Relaxed structures: Im-3m Fe(110) on R-3m B6P(0001)

11 cells of Fe(110) on 2 of B6P(0001), with [3-3-1] along [11-20]; the film is strained by +1.9% and −4.4% in the plane and +1.4% along its normal. The learned potential PET-MAD placed the film on the substrate, for up to three pairs of terminations. DFT then relaxed up to 6 Å on each side of the interface, with the rest of the substrate held and the rest of the film rigid, and the same atoms of each slab alone.

The interface (B120Fe66P20), relaxed in r2SCAN+rVV10:
206
Lattice="5.9723 0 0 0 10.3443 0 0 0 44.8" pbc="T T F"
B 0 0.937 7.25
B 2.179 4.708 7.247
B 3.797 4.709 7.242
B 2.986 6.109 7.25
B 0.811 9.881 7.242
B 5.165 9.88 7.247
P 2.985 1.721 7.402
P 5.971 6.893 7.402
B 1.473 0.852 8.145
B 4.499 0.851 8.146
B 2.989 3.469 8.139
B 1.513 6.023 8.146
B 4.459 6.024 8.145
B 0.003 8.642 8.139
B 5.971 1.648 8.807
B 1.56 4.348 8.801
B 4.412 4.348 8.799
B 2.985 6.82 8.807
B 1.426 9.52 8.799
B 4.546 9.52 8.801
P 0 3.45 9.351
P 2.986 8.622 9.351
B 0.932 0.535 9.839
B 5.039 0.537 9.84
B 2.987 4.093 9.836
B 2.053 5.709 9.84
B 3.918 5.707 9.839
B 0.001 9.265 9.836
B 2.04 1.177 11.003
B 3.93 1.177 11.003
B 2.985 2.813 11.001
B 0.944 6.349 11.003
B 5.026 6.35 11.003
B 5.971 7.985 11.001
P 0 3.447 11.578
P 2.986 8.619 11.578
B 2.986 0.114 12.05
B 1.591 2.529 12.05
B 4.381 2.529 12.05
B 0 5.286 12.05
B 1.395 7.702 12.05
B 4.577 7.702 12.05
B 1.591 0.919 12.723
B 4.381 0.919 12.723
B 2.986 3.335 12.723
B 1.395 6.091 12.723
B 4.577 6.091 12.723
B 0 8.507 12.723
P 0 0 13.236
P 2.986 5.172 13.236
B 2.986 0.641 13.774
B 2.049 2.265 13.774
B 3.924 2.265 13.774
B 0 5.814 13.774
B 0.937 7.438 13.774
B 5.035 7.438 13.774
B 0.937 2.907 14.936
B 5.035 2.907 14.936
B 0 4.531 14.936
B 2.049 8.079 14.936
B 3.924 8.079 14.936
B 2.986 9.703 14.936
P 0 0 15.474
P 2.986 5.172 15.474
B 0 1.837 15.988
B 1.395 4.253 15.988
B 4.577 4.253 15.988
B 2.986 7.01 15.988
B 1.591 9.425 15.988
B 4.381 9.425 15.988
B 1.395 2.643 16.66
B 4.577 2.643 16.66
B 0 5.059 16.66
B 1.591 7.815 16.66
B 4.381 7.815 16.66
B 2.986 10.231 16.66
P 2.986 1.724 17.174
P 0 6.896 17.174
B 0 2.365 17.712
B 0.937 3.989 17.712
B 5.035 3.989 17.712
B 2.986 7.538 17.712
B 2.049 9.162 17.712
B 3.924 9.162 17.712
B 0 1.083 18.874
B 2.049 4.631 18.874
B 3.924 4.631 18.874
B 2.986 6.255 18.874
B 0.937 9.803 18.874
B 5.035 9.803 18.874
P 2.986 1.724 19.412
P 0 6.896 19.412
B 1.395 0.805 19.925
B 4.577 0.805 19.925
B 2.986 3.562 19.925
B 1.591 5.977 19.925
B 4.381 5.977 19.925
B 0 8.734 19.925
B 0 1.611 20.598
B 1.591 4.367 20.598
B 4.381 4.367 20.598
B 2.986 6.783 20.598
B 1.395 9.539 20.598
B 4.577 9.539 20.598
P 0 3.449 21.119
P 2.986 8.618 21.088
B 0.939 0.544 21.644
B 5.038 0.546 21.646
B 5.97 9.258 21.643
B 2.989 4.096 21.658
B 2.049 5.71 21.66
B 3.924 5.707 21.657
B 2.055 1.199 22.792
B 3.93 1.202 22.801
B 2.99 2.815 22.829
B 0.932 6.348 22.826
B 5.039 6.342 22.826
B 5.964 7.965 22.794
P 2.979 8.616 23.309
P 0 3.455 23.377
B 2.992 0.094 23.815
B 1.394 7.723 23.845
B 1.583 2.53 23.868
B 4.392 2.535 23.903
B 0.007 5.283 23.912
B 4.551 7.707 23.857
B 1.568 0.894 24.47
B 4.41 0.885 24.481
B 4.559 6.082 24.542
B 5.963 8.556 24.456
B 2.97 3.337 24.565
B 1.41 6.117 24.561
P 2.977 5.181 25.126
P 0.013 10.343 25.057
B 2.987 0.603 25.472
B 0.888 7.512 25.529
B 5.03 7.473 25.532
B 2.097 2.179 25.565
B 3.872 2.171 25.594
B 5.964 5.943 25.634
Fe 2.606 3.778 27.142
Fe 4.23 5.701 27.179
Fe 1.997 6.589 27.172
Fe 3.666 8.497 27.176
Fe 1.461 9.456 27.165
Fe 5.253 0.125 27.311
Fe 0.9 1.975 27.327
Fe 0.397 4.673 27.33
Fe 3.08 1.082 27.406
Fe 4.764 2.909 27.382
Fe 5.825 7.571 27.434
Fe 1.213 0.508 29.322
Fe 2.838 2.435 29.348
Fe 4.471 4.302 29.337
Fe 2.308 5.219 29.262
Fe 0.136 6.144 29.338
Fe 3.928 7.09 29.282
Fe 1.765 8.04 29.267
Fe 5.554 8.997 29.335
Fe 3.376 9.904 29.292
Fe 5.01 1.457 29.359
Fe 0.671 3.358 29.356
Fe 3.114 0.978 31.346
Fe 2.577 3.82 31.348
Fe 4.204 5.697 31.346
Fe 2.036 6.634 31.324
Fe 5.832 7.571 31.347
Fe 3.658 8.502 31.334
Fe 1.49 9.442 31.341
Fe 5.288 0.037 31.35
Fe 0.947 1.926 31.359
Fe 4.746 2.871 31.364
Fe 0.407 4.754 31.359
Fe 1.219 0.515 33.381
Fe 5.02 1.456 33.381
Fe 2.848 2.396 33.381
Fe 0.676 3.336 33.381
Fe 4.477 4.277 33.381
Fe 2.305 5.217 33.381
Fe 0.134 6.158 33.381
Fe 3.934 7.098 33.381
Fe 1.762 8.038 33.381
Fe 5.563 8.979 33.381
Fe 3.391 9.919 33.381
Fe 5.291 0.045 35.427
Fe 3.12 0.985 35.427
Fe 0.948 1.926 35.427
Fe 4.748 2.866 35.427
Fe 2.577 3.807 35.427
Fe 0.405 4.747 35.427
Fe 4.205 5.687 35.427
Fe 2.034 6.628 35.427
Fe 5.834 7.568 35.427
Fe 3.663 8.509 35.427
Fe 1.491 9.449 35.427
Fe 1.219 0.515 37.473
Fe 5.02 1.456 37.473
Fe 2.848 2.396 37.473
Fe 0.676 3.336 37.473
Fe 4.477 4.277 37.473
Fe 2.305 5.217 37.473
Fe 0.134 6.158 37.473
Fe 3.934 7.098 37.473
Fe 1.762 8.038 37.473
Fe 5.563 8.979 37.473
Fe 3.391 9.919 37.473

The strained slab of Im-3m Fe(110) alone (Fe66), relaxed in r2SCAN+rVV10:
66
Lattice="5.9723 0 0 0 10.3443 0 0 0 24" pbc="T T F"
Fe 5.304 0.01 6.913
Fe 3.133 0.951 6.913
Fe 0.961 1.891 6.913
Fe 4.761 2.832 6.913
Fe 2.59 3.772 6.913
Fe 0.418 4.712 6.913
Fe 4.219 5.653 6.913
Fe 2.047 6.593 6.913
Fe 5.847 7.534 6.913
Fe 3.676 8.474 6.913
Fe 1.504 9.414 6.913
Fe 1.233 0.481 8.936
Fe 5.033 1.421 8.936
Fe 2.861 2.361 8.936
Fe 0.69 3.302 8.936
Fe 4.49 4.242 8.936
Fe 2.318 5.183 8.936
Fe 0.147 6.123 8.936
Fe 3.947 7.063 8.936
Fe 1.776 8.004 8.936
Fe 5.576 8.944 8.936
Fe 3.404 9.884 8.936
Fe 5.305 0.01 10.977
Fe 3.133 0.951 10.977
Fe 0.961 1.891 10.977
Fe 4.762 2.832 10.977
Fe 2.59 3.772 10.977
Fe 0.418 4.712 10.977
Fe 4.219 5.653 10.977
Fe 2.047 6.593 10.977
Fe 5.847 7.534 10.977
Fe 3.676 8.474 10.977
Fe 1.504 9.414 10.977
Fe 1.233 0.481 13.023
Fe 5.033 1.421 13.023
Fe 2.861 2.361 13.023
Fe 0.69 3.302 13.023
Fe 4.49 4.242 13.023
Fe 2.318 5.183 13.023
Fe 0.147 6.123 13.023
Fe 3.947 7.063 13.023
Fe 1.776 8.004 13.023
Fe 5.576 8.944 13.023
Fe 3.404 9.884 13.023
Fe 5.305 0.01 15.069
Fe 3.133 0.951 15.069
Fe 0.961 1.891 15.069
Fe 4.762 2.832 15.069
Fe 2.59 3.772 15.069
Fe 0.418 4.712 15.069
Fe 4.219 5.653 15.069
Fe 2.047 6.593 15.069
Fe 5.847 7.534 15.069
Fe 3.676 8.474 15.069
Fe 1.504 9.414 15.069
Fe 1.233 0.481 17.115
Fe 5.033 1.421 17.115
Fe 2.861 2.361 17.115
Fe 0.69 3.302 17.115
Fe 4.49 4.242 17.115
Fe 2.318 5.183 17.115
Fe 0.147 6.123 17.115
Fe 3.947 7.063 17.115
Fe 1.776 8.004 17.115
Fe 5.576 8.944 17.115
Fe 3.404 9.884 17.115
